Relaxed crystal structures

Ra2BiScO6 (Fm-3m), relaxed in r2SCAN:
{"group": "Fm-3m", "cell": {"a": 8.48}, "sites": [["Ra", "8c", 0.25, 0.25, 0.25], ["Sc", "4a", 0, 0, 0], ["Bi", "4b", 0.5, 0.5, 0.5], ["O", "24e", 0.2504, 0, 0]]}

Ra2ScNbO6 (P4mm), relaxed in r2SCAN:
{"group": "P4mm", "cell": {"a": 5.904, "c": 4.192}, "sites": [["Ra", "2c", 0.5, 0, 0.5], ["Sc", "1a", 0, 0, -0.0085], ["Nb", "1b", 0.5, 0.5, 0.0191], ["O", "4d", 0.2625, 0.2625, 0.9865], ["O", "1a", 0, 0, 0.4885], ["O", "1b", 0.5, 0.5, 0.4791]]}

Ra2ScNbO6 (Amm2), relaxed in r2SCAN:
{"group": "Amm2", "cell": {"a": 8.361, "b": 5.935, "c": 5.96}, "sites": [["Ra", "4c", 0.2326, 0, 0.5], ["Sc", "2a", 0, 0, 0.9931], ["Nb", "2b", 0.5, 0, 0.0252], ["O", "4c", 0.269, 0, 0.9814], ["O", "4d", 0, 0.2488, 0.2424], ["O", "4e", 0.5, 0.2418, 0.233]]}

Ra2ScNbO6 (R-3m), relaxed in r2SCAN:
{"group": "R-3m", "cell": {"a": 5.908, "c": 29.034}, "sites": [["Ra", "3a", 0, 0, 0], ["Ra", "3b", 0, 0, 0.5], ["Ra", "6c", 0, 0, 0.2486], ["Sc", "6c", 0, 0, 0.1282], ["Nb", "6c", 0, 0, 0.3764], ["O", "9e", 0.5, 0, 0], ["O", "9d", 0.5, 0, 0.5], ["O", "18h", 0.4922, 0.5078, 0.2538]]}

Ra2ScNbO6 (Cmm2), relaxed in r2SCAN:
{"group": "Cmm2", "cell": {"a": 16.717, "b": 8.362, "c": 4.193}, "sites": [["Ra", "4e", 0, 0.2382, 0.4972], ["Ra", "4c", 0.25, 0.25, 0.5], ["Sc", "4d", 0.123, 0, 0.9911], ["Nb", "4d", 0.3754, 0, 0.0188], ["O", "2a", 0, 0, 0.9904], ["O", "2b", 0, 0.5, 0.981], ["O", "4d", 0.2599, 0, 0.9859], ["O", "8f", 0.1239, 0.2641, 0.984], ["O", "4d", 0.1297, 0, 0.4884], ["O", "4d", 0.3785, 0, 0.4756]]}

Ra2ScNbO6 (Pma2), relaxed in r2SCAN:
{"group": "Pma2", "cell": {"a": 5.927, "b": 11.907, "c": 4.18}, "sites": [["Ra", "2c", 0.25, 0.8831, 0.4927], ["Ra", "2c", 0.25, 0.3687, 0.498], ["Sc", "2c", 0.25, 0.1186, 0.9894], ["Nb", "2c", 0.25, 0.6259, 0.0144], ["O", "2a", 0, 0, 0.9886], ["O", "2b", 0, 0.5, 0.9787], ["O", "4d", 0.5169, 0.2646, 0.9835], ["O", "2c", 0.25, 0.1343, 0.4878], ["O", "2c", 0.25, 0.6172, 0.4734]]}

Ra2ScNbO6 (I4/mmm), relaxed in r2SCAN:
{"group": "I4/mmm", "cell": {"a": 5.897, "c": 16.7}, "sites": [["Ra", "4c", 0, 0.5, 0], ["Ra", "4d", 0, 0.5, 0.25], ["Sc", "4e", 0, 0, 0.1218], ["Nb", "4e", 0, 0, 0.3731], ["O", "2a", 0, 0, 0], ["O", "2b", 0, 0, 0.5], ["O", "4e", 0, 0, 0.2553], ["O", "16m", 0.2594, 0.2594, 0.125]]}

Ra2ScNbO6 (R-3m), relaxed in r2SCAN:
{"group": "R-3m", "cell": {"a": 5.987, "c": 29.733}, "sites": [["Ra", "6c", 0, 0, 0.1293], ["Ra", "6c", 0, 0, 0.2833], ["Sc", "3a", 0, 0, 0], ["Sc", "3b", 0, 0, 0.5], ["Nb", "6c", 0, 0, 0.4067], ["O", "18h", 0.4826, 0.5174, 0.1196], ["O", "18h", 0.4964, 0.5036, 0.2929]]}
